Relaxed structures from a DFT study of the Al vacancy at the threading mixed (a+c) dislocation in AlN (P63mc)

They can include metastable forms and reference structures, such as a clean host or a free molecule. Learned potentials proposed many of the starting structures, and made any amorphous part.

The defect in the dipole's cell (Al335N336, charge -2, net moment 1 μB), relaxed in r2SCAN:
671
Lattice="18.421 -18.8895 1.8583 18.7425 18.8895 -2.6399 0 0 9.9566" pbc="T T T"
N 21.32 8.98 -1.517
N 16.707 11.738 -1.474
N 22.893 11.655 -1.545
Al 27.545 7.188 -1.399
N 19.829 11.696 -1.427
N 15.289 14.5 -1.377
Al 25.954 9.839 -1.265
N 18.455 14.418 -1.259
N 21.547 14.376 -1.287
Al 24.466 7.2 -1.058
Al 13.501 9.946 -1.141
Al 26.147 4.571 -1.008
Al 15.119 7.204 -0.99
Al 22.885 9.868 -0.993
Al 24.462 12.516 -1.021
N 20.381 17.097 -0.991
N 17.305 17.152 -0.99
Al 18.273 7.213 -0.874
Al 21.387 7.198 -0.895
Al 16.658 9.921 -0.938
Al 19.792 9.894 -0.887
Al 15.135 12.662 -0.939
Al 16.852 4.514 -0.785
Al 19.985 4.516 -0.751
Al 23.082 4.514 -0.817
Al 18.294 12.603 -0.801
Al 21.403 12.569 -0.825
Al 34.459 1.008 -0.681
Al 27.955 2.018 -0.704
Al 29.604 -0.558 -0.554
Al 31.368 1.27 -0.625
Al 18.703 1.818 -0.561
Al 21.8 1.818 -0.577
Al 24.892 1.853 -0.635
N 31.766 4.771 -0.566
Al 16.929 15.34 -0.623
Al 20.051 15.285 -0.59
Al 23.613 -0.875 -0.354
Al 26.693 -0.795 -0.37
Al 18.886 18.012 -0.299
Al 33.221 3.767 -0.207
Al 25.494 -3.556 -0.083
Al 9.438 0.451 -0.067
N 30.417 -4.28 0.009
Al 6.542 0.777 0.049
Al 3.478 0.869 0.046
N 7.085 4.411 -0.019
Al 27.209 -6.221 0.208
Al 13.184 -3.682 0.233
Al 28.731 -3.347 0.196
N 8.832 7.094 0.31
Al 5.411 3.537 0.377
N 10.373 4.267 0.487
N 28.964 4.638 0.477
N 27.438 7.259 0.477
N 10.407 9.906 0.474
Al 30.362 -6.119 0.563
N 8.713 -4.673 0.627
Al 8.61 3.431 0.6
N 25.897 9.887 0.619
Al 11.769 -6.378 0.698
Al 7.186 6.205 0.7
N 11.968 7.109 0.665
N 7.174 -7.284 0.793
N 24.427 7.21 0.83
N 13.524 9.935 0.776
N 32.671 -1.592 0.897
N 26.054 4.559 0.867
Al 29.025 6.397 0.899
N 15.134 7.187 0.924
N 22.855 9.888 0.899
N 24.41 12.563 0.867
Al 10.265 -9.033 0.97
Al 10.269 -3.892 0.991
N 13.687 4.408 0.975
N 18.279 7.204 1.03
N 21.378 7.197 1.001
Al 27.474 9.005 1.04
N 16.669 9.918 0.97
N 19.784 9.901 1.013
N 15.156 12.66 0.97
Al 32.196 -3.391 1.076
N 16.868 4.492 1.123
N 19.992 4.502 1.149
N 23.065 4.5 1.078
Al 10.361 6.122 1.051
N 18.286 12.616 1.103
N 21.372 12.595 1.072
Al 8.745 -6.424 1.199
N 5.815 -4.579 1.163
N 29.667 -1.091 1.19
N 34.501 1.029 1.22
N 28.015 1.933 1.173
Al 11.939 8.971 1.208
N 31.407 1.274 1.272
N 12.508 1.611 1.338
N 15.619 1.762 1.326
N 18.721 1.798 1.342
N 21.817 1.797 1.325
N 24.918 1.814 1.268
Al 26.005 6.339 1.335
N 20.009 15.316 1.312
N 16.902 15.352 1.283
Al 27.635 3.727 1.414
Al 13.562 6.257 1.429
Al 24.417 8.982 1.383
Al 13.516 11.782 1.368
N 7.792 -1.971 1.497
N 23.629 -0.905 1.545
N 26.717 -0.862 1.536
Al 15.08 9.021 1.468
Al 22.909 11.651 1.543
N 4.718 -1.838 1.597
N 11.329 -1.322 1.639
N 14.364 -0.992 1.641
N 17.453 -0.919 1.58
N 20.541 -0.911 1.551
Al 34.248 -0.798 1.576
Al 12.169 3.438 1.552
Al 16.725 6.313 1.609
Al 19.854 6.308 1.65
Al 22.948 6.299 1.564
Al 18.227 9.011 1.59
Al 21.339 8.987 1.564
Al 16.69 11.726 1.595
N 18.846 18.049 1.6
N 22.304 -14.391 1.696
N 19.174 -14.343 1.693
Al 7.376 -3.753 1.724
Al 31.249 -0.551 1.75
Al 15.335 3.582 1.73
Al 24.649 3.625 1.683
N 33.294 3.786 1.665
Al 19.825 11.687 1.651
Al 15.246 14.456 1.675
N 16.092 -14.277 1.819
N 19.253 -3.615 1.763
N 22.355 -3.621 1.752
N 25.49 -3.605 1.828
N 9.413 0.482 1.795
Al 18.47 3.612 1.792
Al 21.575 3.607 1.776
Al 18.427 14.394 1.812
Al 21.531 14.356 1.795
Al 18.814 -17.973 1.914
N 20.914 -11.69 1.854
N 24.069 -11.741 1.928
N 17.808 -11.648 1.928
N 19.42 -8.994 1.943
N 22.543 -9.023 1.935
N 20.94 -6.319 1.881
N 24.067 -6.326 1.933
N 16.182 -3.631 1.866
N 6.552 0.815 1.939
N 3.503 0.896 1.945
Al 26.568 0.982 1.915
Al 33.014 1.983 1.949
N 17.843 -6.307 1.955
Al 4.381 -3.647 1.974
Al 14.138 0.835 2.019
Al 17.216 0.897 2.004
Al 20.311 0.904 1.995
Al 23.42 0.915 1.966
Al 29.782 2.003 1.996
N 16.331 -8.975 2.099
N 25.689 -9.039 2.067
N 27.211 -6.293 2.119
N 13.158 -3.751 2.099
N 28.671 -3.583 2.107
Al 17.263 17.12 2.082
Al 20.346 17.072 2.084
Al 17.597 -15.253 2.245
Al 20.697 -15.296 2.187
N 14.726 -11.592 2.169
N 14.779 -6.332 2.171
Al 19.036 -1.803 2.222
Al 22.128 -1.8 2.205
Al 25.232 -1.766 2.218
Al 28.337 -1.706 2.247
Al 11.173 0.523 2.184
Al 15.961 -1.823 2.289
Al 9.494 -1.504 2.337
Al 6.336 -1.021 2.274
Al 3.228 -0.925 2.321
N 5.437 3.572 2.285
Al 19.341 -12.586 2.416
Al 22.454 -12.62 2.411
N 13.256 -8.952 2.415
Al 20.827 -4.508 2.388
Al 23.95 -4.497 2.421
Al 12.909 -1.962 2.397
N 30.187 3.761 2.396
Al 20.971 -9.907 2.499
Al 19.404 -7.204 2.518
Al 22.509 -7.213 2.501
N 30.409 -6.161 2.482
Al 17.749 -4.508 2.454
N 8.621 3.433 2.489
Al 31.783 4.584 2.535
Al 16.262 -12.544 2.564
N 11.685 -11.553 2.623
Al 17.881 -9.887 2.586
Al 24.098 -9.935 2.558
Al 25.647 -7.207 2.618
N 11.712 -6.327 2.577
Al 14.724 -4.548 2.649
Al 27.112 -4.453 2.589
Al 8.184 1.589 2.648
Al 5.097 1.741 2.645
Al 2.009 1.801 2.634
N 7.216 6.223 2.611
Al 16.341 -7.207 2.675
Al 14.817 -9.862 2.831
Al 27.244 -9.949 2.761
N 10.196 -8.973 2.848
N 10.143 -3.647 2.759
N 28.922 6.431 2.771
Al 13.22 -12.524 2.922
Al 28.801 -7.124 2.879
N 27.412 9.004 2.928
Al 13.294 -7.202 2.992
N 32.157 -3.451 2.959
Al 7.086 4.373 3.043
N 10.417 6.122 2.974
N 8.684 -6.351 3.078
Al 11.705 -4.544 3.096
Al 30.402 -4.304 3.061
N 11.973 8.956 3.126
Al 11.78 -9.843 3.239
N 25.931 6.319 3.231
N 27.465 3.663 3.278
N 13.588 6.24 3.34
N 24.37 8.972 3.274
N 13.545 11.782 3.287
Al 10.26 -7.24 3.444
N 12.149 3.45 3.444
Al 28.98 4.694 3.421
Al 8.802 7.087 3.371
N 15.097 9.014 3.38
N 22.89 11.659 3.434
N 34.213 -0.769 3.471
N 16.718 6.298 3.515
N 22.894 6.281 3.461
N 18.224 9.008 3.494
N 21.315 8.982 3.461
Al 10.38 9.914 3.535
N 16.708 11.736 3.504
N 7.277 -3.661 3.591
N 31.26 -0.556 3.623
N 15.311 3.561 3.637
N 24.551 3.593 3.577
Al 10.425 4.299 3.576
N 19.824 6.292 3.551
Al 27.479 7.265 3.6
N 19.828 11.696 3.551
N 15.297 14.491 3.594
Al 8.831 -4.62 3.746
N 18.43 3.587 3.696
N 21.513 3.577 3.676
Al 11.95 7.127 3.725
Al 25.935 9.864 3.717
N 18.457 14.417 3.718
N 21.547 14.378 3.691
N 18.846 -17.947 3.817
N 26.464 0.949 3.816
N 29.6 1.42 3.829
N 33.031 2.037 3.834
Al 13.5 9.944 3.838
Al 7.218 -7.258 3.889
N 4.318 -3.601 3.867
Al 32.61 -1.665 3.949
N 14.11 0.802 3.915
N 17.177 0.865 3.904
N 20.26 0.871 3.896
N 23.351 0.876 3.867
Al 24.441 7.21 3.919
Al 13.664 4.453 4.036
Al 26.066 4.581 3.997
Al 15.118 7.203 3.989
Al 16.657 9.92 4.041
Al 22.877 9.874 3.986
Al 24.456 12.525 3.959
Al 15.137 12.656 4.039
N 17.296 17.148 3.986
N 20.378 17.097 3.987
N 20.724 -15.268 4.091
N 17.626 -15.224 4.141
N 18.992 -1.835 4.121
N 22.081 -1.835 4.107
N 25.176 -1.806 4.119
N 28.264 -1.685 4.125
N 11.156 0.556 4.06
Al 18.269 7.213 4.105
Al 21.377 7.201 4.083
Al 19.789 9.895 4.092
N 15.918 -1.859 4.186
N 9.432 -1.384 4.241
N 6.28 -0.966 4.178
N 3.179 -0.881 4.222
Al 16.848 4.514 4.194
Al 19.974 4.516 4.228
Al 23.047 4.519 4.167
Al 18.294 12.602 4.178
Al 21.4 12.571 4.154
N 19.351 -12.561 4.313
N 22.472 -12.595 4.315
Al 5.827 -4.598 4.26
N 17.707 -4.532 4.349
N 20.796 -4.529 4.289
N 23.929 -4.521 4.33
N 12.888 -2.017 4.277
Al 34.481 0.983 4.293
Al 31.456 1.19 4.31
Al 24.881 1.848 4.334
Al 27.912 2.062 4.256
N 20.971 -9.896 4.4
N 19.382 -7.209 4.415
N 22.501 -7.22 4.406
Al 12.509 1.676 4.408
Al 15.604 1.792 4.4
Al 18.701 1.817 4.416
Al 21.797 1.816 4.399
Al 16.934 15.335 4.358
Al 20.051 15.286 4.389
Al 17.348 -17.037 4.529
N 16.266 -12.512 4.452
N 17.869 -9.873 4.479
N 24.111 -9.928 4.467
N 25.658 -7.214 4.533
N 14.664 -4.579 4.533
N 27.108 -4.459 4.503
Al 29.57 -0.448 4.47
N 8.138 1.652 4.54
N 1.977 1.843 4.534
N 5.063 1.787 4.545
N 31.816 4.665 4.482
N 16.302 -7.213 4.565
Al 7.737 -2.042 4.596
Al 20.524 -0.892 4.629
Al 23.611 -0.88 4.622
Al 26.672 -0.796 4.611
N 27.271 -9.961 4.679
N 14.786 -9.856 4.718
Al 4.684 -1.868 4.674
Al 11.296 -1.209 4.734
Al 14.35 -0.952 4.718
Al 17.439 -0.895 4.658
Al 33.356 3.71 4.741
Al 18.882 18.012 4.679
Al 19.203 -14.375 4.77
Al 22.32 -14.419 4.768
N 13.192 -12.489 4.811
N 28.829 -7.145 4.8
Al 19.243 -3.599 4.842
Al 22.34 -3.601 4.827
Al 16.131 -14.318 4.885
Al 20.924 -11.704 4.93
N 13.239 -7.221 4.876
Al 25.469 -3.561 4.903
Al 9.439 0.451 4.91
Al 24.062 -11.75 4.996
Al 17.833 -11.67 5.01
Al 19.429 -8.996 5.023
Al 22.538 -9.019 5.008
Al 17.849 -6.3 5.038
Al 20.935 -6.307 4.958
Al 24.054 -6.305 5.005
N 11.62 -4.622 4.965
N 30.393 -4.305 4.96
Al 16.183 -3.608 4.951
Al 6.542 0.777 5.027
Al 3.48 0.868 5.025
N 7.087 4.412 4.96
N 11.732 -9.848 5.119
Al 25.672 -9.027 5.136
Al 28.663 -3.462 5.099
Al 14.773 -11.648 5.25
Al 16.355 -8.987 5.186
Al 27.193 -6.242 5.196
Al 13.184 -3.679 5.211
N 10.201 -7.263 5.324
Al 14.802 -6.32 5.266
N 28.941 4.697 5.266
N 8.834 7.097 5.289
Al 5.415 3.537 5.356
Al 13.306 -8.98 5.512
Al 30.359 -6.124 5.54
Al 30.498 3.86 5.507
N 10.373 4.268 5.466
N 27.447 7.267 5.48
N 10.409 9.914 5.452
N 8.711 -4.661 5.608
Al 8.612 3.432 5.579
N 11.968 7.112 5.643
N 25.9 9.888 5.602
Al 11.765 -11.604 5.721
Al 11.767 -6.369 5.676
Al 7.188 6.207 5.679
N 7.165 -7.266 5.771
N 24.425 7.211 5.806
N 13.523 9.94 5.755
N 24.411 12.563 5.847
Al 10.252 -9.012 5.946
N 32.637 -1.613 5.857
N 26.095 4.559 5.88
Al 29.033 6.406 5.884
N 15.133 7.188 5.902
N 16.668 9.919 5.948
N 22.855 9.888 5.878
N 15.158 12.664 5.948
Al 10.269 -3.88 5.973
N 13.687 4.409 5.954
Al 10.361 6.124 6.029
N 18.279 7.205 6.009
N 21.377 7.198 5.98
Al 27.479 9.014 6.031
N 19.784 9.902 5.992
N 5.812 -4.572 6.142
Al 32.221 -3.418 6.061
N 27.966 1.999 6.135
N 16.868 4.493 6.102
N 19.992 4.503 6.129
N 23.067 4.507 6.059
N 18.286 12.617 6.081
N 21.372 12.595 6.05
Al 8.74 -6.412 6.178
N 34.508 1.025 6.197
N 31.498 1.297 6.177
N 24.896 1.824 6.232
Al 11.939 8.974 6.187
N 29.551 -0.505 6.324
N 12.508 1.611 6.317
N 15.618 1.761 6.305
N 18.719 1.798 6.319
N 21.812 1.799 6.301
Al 26.003 6.348 6.321
Al 13.518 11.788 6.347
N 20.01 15.317 6.291
N 16.904 15.356 6.264
N 17.323 -16.998 6.427
Al 13.561 6.258 6.407
Al 15.079 9.023 6.447
Al 24.417 8.983 6.363
N 7.79 -1.966 6.476
N 20.538 -0.91 6.53
N 23.619 -0.9 6.522
N 26.665 -0.816 6.49
Al 12.17 3.438 6.531
Al 27.722 3.799 6.476
Al 22.948 6.303 6.548
Al 21.339 8.988 6.544
Al 22.909 11.652 6.522
N 4.716 -1.835 6.576
N 11.327 -1.325 6.617
N 14.363 -0.993 6.62
N 17.452 -0.919 6.559
Al 34.243 -0.8 6.551
N 33.376 3.773 6.617
Al 16.725 6.314 6.588
Al 19.854 6.309 6.63
Al 18.227 9.012 6.569
Al 16.69 11.727 6.574
Al 19.825 11.688 6.63
N 18.852 18.052 6.577
N 22.31 -14.389 6.673
N 19.188 -14.341 6.667
Al 7.373 -3.747 6.704
N 19.254 -3.616 6.742
N 22.357 -3.619 6.732
Al 31.31 -0.523 6.722
Al 15.335 3.582 6.708
Al 24.657 3.632 6.654
Al 15.25 14.46 6.665
N 16.128 -14.272 6.771
N 20.92 -11.688 6.831
N 16.182 -3.632 6.845
N 25.495 -3.583 6.811
N 9.414 0.484 6.773
Al 18.471 3.612 6.771
Al 21.578 3.609 6.756
Al 18.428 14.396 6.793
Al 21.531 14.357 6.774
Al 18.822 -17.978 6.894
N 24.073 -11.737 6.907
N 17.818 -11.648 6.903
N 19.424 -8.993 6.921
N 22.546 -9.02 6.913
N 17.844 -6.309 6.933
N 20.942 -6.318 6.859
N 24.072 -6.319 6.911
N 6.553 0.817 6.918
N 3.504 0.897 6.924
Al 23.411 0.921 6.945
Al 26.53 1.02 6.887
Al 29.674 1.509 6.921
N 25.695 -9.027 7.048
Al 4.379 -3.644 6.953
N 28.691 -3.474 6.989
Al 14.138 0.835 6.998
Al 17.215 0.897 6.983
Al 20.308 0.905 6.973
Al 33.029 1.999 6.965
N 14.749 -11.608 7.134
N 16.334 -8.98 7.076
N 27.225 -6.254 7.106
N 13.158 -3.753 7.078
Al 28.298 -1.604 7.148
Al 17.271 17.13 7.064
Al 20.349 17.075 7.063
Al 17.625 -15.256 7.216
Al 20.707 -15.296 7.166
N 14.781 -6.336 7.15
Al 19.035 -1.803 7.2
Al 22.125 -1.798 7.184
Al 25.223 -1.748 7.206
Al 11.174 0.523 7.162
Al 15.96 -1.824 7.268
Al 9.49 -1.495 7.315
Al 6.334 -1.018 7.253
Al 3.225 -0.924 7.299
N 5.439 3.573 7.264
N 30.417 3.575 7.278
Al 19.351 -12.585 7.394
Al 22.459 -12.618 7.39
N 13.263 -8.962 7.394
Al 17.75 -4.509 7.433
Al 20.829 -4.507 7.367
Al 23.959 -4.49 7.402
Al 12.907 -1.965 7.376
Al 16.287 -12.548 7.544
Al 20.975 -9.905 7.477
Al 24.102 -9.929 7.537
Al 19.406 -7.203 7.496
Al 22.513 -7.209 7.48
N 30.408 -6.137 7.465
N 8.623 3.433 7.468
N 11.707 -11.576 7.59
Al 17.887 -9.888 7.564
Al 25.657 -7.187 7.599
N 11.716 -6.333 7.555
Al 14.725 -4.551 7.628
Al 27.153 -4.387 7.57
Al 8.185 1.59 7.627
Al 5.097 1.742 7.624
Al 2.01 1.802 7.613
Al 31.936 4.595 7.599
N 7.218 6.224 7.589
Al 27.246 -9.944 7.74
Al 16.343 -7.209 7.653
N 10.145 -3.653 7.743
Al 14.827 -9.87 7.809
N 10.204 -8.983 7.825
N 29.008 6.271 7.766
Al 13.268 -12.505 7.881
Al 28.804 -7.113 7.861
N 32.166 -3.45 7.937
N 27.44 8.96 7.911
Al 13.297 -7.209 7.971
Al 7.087 4.374 8.022
N 10.418 6.123 7.952
N 8.688 -6.356 8.056
Al 11.706 -4.55 8.075
Al 30.424 -4.283 8.062
N 11.974 8.957 8.104
Al 11.789 -9.858 8.216
N 25.955 6.308 8.2
N 27.658 3.697 8.349
N 13.589 6.241 8.318
Al 8.803 7.089 8.349
N 24.379 8.963 8.251
N 13.547 11.785 8.263
Al 10.265 -7.246 8.421
N 34.232 -0.753 8.443
N 12.149 3.45 8.422
N 22.909 6.279 8.442
N 15.098 9.015 8.358
N 24.602 3.593 8.542
N 16.72 6.298 8.494
N 19.83 6.292 8.53
N 18.226 9.008 8.472
Al 10.382 9.917 8.514
N 7.279 -3.663 8.57
N 31.318 -0.524 8.58
N 15.313 3.562 8.615
Al 10.425 4.3 8.554
Al 29.396 4.494 8.621
Al 8.832 -4.624 8.723
N 18.437 3.588 8.675
N 21.532 3.58 8.655
Al 11.951 7.127 8.703
N 18.849 -17.949 8.795
N 4.318 -3.6 8.846
N 23.356 0.885 8.849
N 26.461 0.965 8.795
N 29.554 1.294 8.792
Al 7.219 -7.257 8.869
N 14.111 0.802 8.894
N 17.178 0.866 8.883
N 20.262 0.874 8.875
N 32.99 2.059 8.853
N 28.214 -1.683 9.001
Al 32.644 -1.628 8.96
N 11.157 0.556 9.037
Al 13.666 4.453 9.014
N 20.731 -15.268 9.07
N 17.648 -15.223 9.114
N 18.993 -1.834 9.1
N 22.083 -1.831 9.086
N 25.177 -1.793 9.107
Al 5.827 -4.597 9.239
N 15.918 -1.86 9.164
N 9.431 -1.383 9.218
N 6.28 -0.965 9.156
N 3.18 -0.88 9.2
N 19.359 -12.56 9.292
N 22.476 -12.594 9.293
N 17.709 -4.532 9.327
N 20.801 -4.527 9.267
N 23.941 -4.516 9.309
N 12.887 -2.018 9.256
N 16.284 -12.513 9.434
N 20.974 -9.894 9.378
N 24.115 -9.924 9.445
N 19.385 -7.207 9.393
N 22.505 -7.217 9.384
Al 12.509 1.676 9.387
Al 15.604 1.792 9.379
Al 17.351 -17.036 9.506
N 17.873 -9.871 9.457
N 16.304 -7.213 9.543
N 25.667 -7.202 9.51
N 14.664 -4.582 9.512
N 27.162 -4.42 9.487
N 8.137 1.652 9.518
N 1.974 1.843 9.512
N 5.062 1.787 9.523
Al 7.738 -2.042 9.574
Al 17.439 -0.895 9.636
Al 20.526 -0.89 9.607
Al 22.324 -14.418 9.747
N 13.234 -12.492 9.736
N 27.274 -9.958 9.657
N 14.796 -9.86 9.694
Al 4.684 -1.868 9.653
Al 11.295 -1.21 9.713
Al 14.35 -0.952 9.696
Al 19.213 -14.374 9.752
N 28.838 -7.14 9.778
Al 19.246 -3.598 9.82
Al 22.347 -3.598 9.804
Al 16.168 -14.317 9.888
Al 20.928 -11.702 9.91
N 13.241 -7.231 9.854
Al 20.938 -6.305 9.936
N 11.624 -4.631 9.943
Al 16.183 -3.609 9.929
Al 17.843 -11.667 9.992
Al 24.065 -11.748 9.974
Al 19.432 -8.994 10.002
Al 22.54 -9.017 9.987
Al 17.851 -6.299 10.016
Al 24.06 -6.301 9.983
N 11.74 -9.884 10.095
Al 25.676 -9.021 10.113
Al 14.787 -11.648 10.238
Al 16.358 -8.986 10.166
Al 14.801 -6.323 10.244
N 10.207 -7.281 10.301
Al 13.307 -8.993 10.488
Al 11.801 -11.653 10.704
N 17.314 -16.993 11.403
